Relaxed surfaces of Pr2MoC2 (P42/mnm)

Miller indices refer to the conventional cell with roughly a = 5.8 Å, c = 10.3 Å. A slab's termination, or an adsorbate's site, needn't be the most stable one. Unless it was free, the lattice is the bulk crystal's, which may come from another functional.

A (100) slab (16 C, 8 Mo and 16 Pr atoms), relaxed in r2SCAN:
40
Lattice="5.8522 0 0 0 10.5076 0 0 0 27.8875" pbc="T T F"
Pr 0.871 3.577 7.99
Pr 0.871 6.931 7.99
Mo 3.845 5.254 8.644
C 2.867 3.792 9.471
C 5.732 5.254 9.513
C 2.867 6.716 9.471
C 0.12 0 9.893
Mo 1.815 5.254 10.626
Pr 1.885 1.599 10.699
Pr 1.885 8.909 10.699
Pr 4.693 3.53 11.224
Pr 4.693 6.978 11.224
Mo 4.971 0 11.538
C 2.976 5.254 12.399
C 0.11 1.477 12.516
C 0.11 9.031 12.516
C 2.965 0 12.553
Mo 1.108 0 13.581
Pr 1.216 3.61 13.582
Pr 1.216 6.898 13.582
Pr 4.142 1.644 14.306
Mo 4.034 5.254 14.307
Pr 4.142 8.864 14.306
C 0.039 5.254 15.335
C 3.036 3.777 15.372
C 3.036 6.731 15.372
C 0.05 0 15.488
Mo 2.045 5.254 16.35
Pr 1.766 1.724 16.663
Pr 1.766 8.784 16.663
Pr 4.811 3.655 17.189
Pr 4.811 6.853 17.189
Mo 4.741 0 17.262
C 3.046 5.254 17.995
C 2.806 0 18.375
C 5.793 1.462 18.417
C 5.793 9.046 18.417
Mo 0.919 0 19.244
Pr 3.797 1.677 19.898
Pr 3.797 8.831 19.898

A (100) slab with O added as an adsorbate (32 C, 16 Mo, 1 O and 32 Pr atoms), relaxed in r2SCAN with the first 40 atoms held:
81
Lattice="-11.7044 0 0 -5.8522 -10.5076 0 0 0 27.8875" pbc="T T F"
Pr -10.834 -6.931 6.74
Pr -4.981 -6.931 6.74
Pr -10.834 -3.577 6.74
Pr -4.981 -3.577 6.74
Mo -13.712 -5.254 7.394
Mo -7.86 -5.254 7.394
C -14.69 -6.716 8.221
C -8.838 -6.716 8.221
C -8.838 -3.792 8.221
C -2.985 -3.792 8.221
C -11.825 -5.254 8.263
C -5.973 -5.254 8.263
C -11.584 0 8.643
C -5.732 0 8.643
Pr -15.672 -8.909 9.449
Pr -9.819 -8.909 9.449
Mo -9.889 -5.254 9.376
Mo -4.037 -5.254 9.376
Pr -9.819 -1.599 9.449
Pr -3.967 -1.599 9.449
Pr -12.864 -6.978 9.974
Pr -7.012 -6.978 9.974
Pr -12.864 -3.53 9.974
Pr -7.012 -3.53 9.974
Mo -6.733 0 10.288
Mo -0.881 0 10.288
C -14.581 -5.254 11.149
C -8.729 -5.254 11.149
C -11.594 -9.031 11.266
C -5.742 -9.031 11.266
C -11.594 -1.477 11.266
C -5.742 -1.477 11.266
C -8.74 0 11.303
C -2.887 0 11.303
Pr -10.488 -6.898 12.332
Pr -4.636 -6.898 12.332
Pr -10.488 -3.61 12.332
Pr -4.636 -3.61 12.332
Mo -10.596 0 12.331
Mo -4.744 0 12.331
Pr -13.421 -8.863 13.045
Pr -7.566 -1.644 13.046
Pr -7.562 -8.862 13.06
Mo -7.672 -5.265 13.054
Mo -13.525 -5.243 13.055
Pr -1.708 -1.645 13.062
C -14.52 -6.736 14.104
C -8.677 -6.729 14.144
C -5.814 -5.285 14.075
C -11.665 -5.224 14.076
C -8.668 -3.772 14.102
C -2.825 -3.779 14.143
C -11.65 -10.506 14.234
C -11.666 -0.001 14.248
Mo -3.805 -5.273 15.101
Mo -9.655 -5.232 15.102
Pr -15.774 -8.794 15.429
Pr -9.913 -8.802 15.441
Pr -9.92 -1.719 15.433
Pr -4.062 -1.708 15.44
Pr -12.724 -6.866 15.892
Pr -6.869 -3.641 15.889
Mo -12.796 -10.506 15.963
Pr -6.897 -6.833 15.96
Pr -12.75 -3.673 15.96
Mo -1.095 -0.002 16.016
C -14.508 -5.35 16.744
C -8.655 -5.154 16.747
C -11.773 -9.027 17.139
C -5.922 -1.482 17.136
C -5.912 -9.034 17.156
C -11.763 -1.472 17.16
C -8.896 0 17.213
C -3.099 -0.003 17.189
Mo -16.659 -10.506 18.022
Mo -5.047 -0.002 18.063
Pr -13.636 -8.829 18.713
Pr -7.836 -8.849 18.692
Pr -7.785 -1.684 18.708
Pr -1.983 -1.659 18.697
O -6.511 -0.002 19.568

A (100) slab (32 C, 16 Mo and 32 Pr atoms), relaxed in r2SCAN with the first 40 atoms held:
80
Lattice="-11.7044 0 0 -5.8522 -10.5076 0 0 0 27.8875" pbc="T T F"
Pr -10.834 -6.931 6.74
Pr -4.981 -6.931 6.74
Pr -10.834 -3.577 6.74
Pr -4.981 -3.577 6.74
Mo -13.712 -5.254 7.394
Mo -7.86 -5.254 7.394
C -14.69 -6.716 8.221
C -8.838 -6.716 8.221
C -8.838 -3.792 8.221
C -2.985 -3.792 8.221
C -11.825 -5.254 8.263
C -5.973 -5.254 8.263
C -11.584 0 8.643
C -5.732 0 8.643
Pr -15.672 -8.909 9.449
Pr -9.819 -8.909 9.449
Mo -9.889 -5.254 9.376
Mo -4.037 -5.254 9.376
Pr -9.819 -1.599 9.449
Pr -3.967 -1.599 9.449
Pr -12.864 -6.978 9.974
Pr -7.012 -6.978 9.974
Pr -12.864 -3.53 9.974
Pr -7.012 -3.53 9.974
Mo -6.733 0 10.288
Mo -0.881 0 10.288
C -14.581 -5.254 11.149
C -8.729 -5.254 11.149
C -11.594 -9.031 11.266
C -5.742 -9.031 11.266
C -11.594 -1.477 11.266
C -5.742 -1.477 11.266
C -8.74 0 11.303
C -2.887 0 11.303
Pr -10.488 -6.898 12.332
Pr -4.636 -6.898 12.332
Pr -10.488 -3.61 12.332
Pr -4.636 -3.61 12.332
Mo -10.596 0 12.331
Mo -4.744 0 12.331
Pr -13.414 -8.864 13.054
Pr -7.561 -8.864 13.057
Mo -13.522 -5.251 13.055
Mo -7.669 -5.256 13.056
Pr -7.561 -1.643 13.055
Pr -1.709 -1.644 13.057
C -14.519 -6.732 14.117
C -8.668 -6.731 14.124
C -5.812 -5.258 14.085
C -11.665 -5.249 14.085
C -8.667 -3.776 14.118
C -2.816 -3.777 14.126
C -11.651 0 14.238
C -5.797 0 14.237
Mo -9.658 -5.25 15.099
Mo -3.806 -5.259 15.099
Pr -15.787 -8.783 15.415
Pr -9.932 -8.784 15.415
Pr -9.935 -1.725 15.415
Pr -4.081 -1.723 15.417
Pr -12.742 -6.857 15.932
Pr -6.893 -6.849 15.943
Pr -12.746 -3.661 15.946
Pr -6.889 -3.65 15.932
Mo -6.958 0.001 16.014
Mo -1.106 0 16.016
C -14.51 -5.273 16.744
C -8.656 -5.239 16.743
C -8.894 0.001 17.124
C -3.04 0 17.128
C -11.759 -9.043 17.167
C -5.906 -9.044 17.17
C -11.759 -1.465 17.169
C -5.906 -1.46 17.17
Mo -10.781 -10.505 17.997
Mo -10.779 -0.001 17.996
Pr -13.755 -8.829 18.648
Pr -7.904 -1.678 18.648
Pr -7.898 -8.832 18.654
Pr -2.044 -1.672 18.656
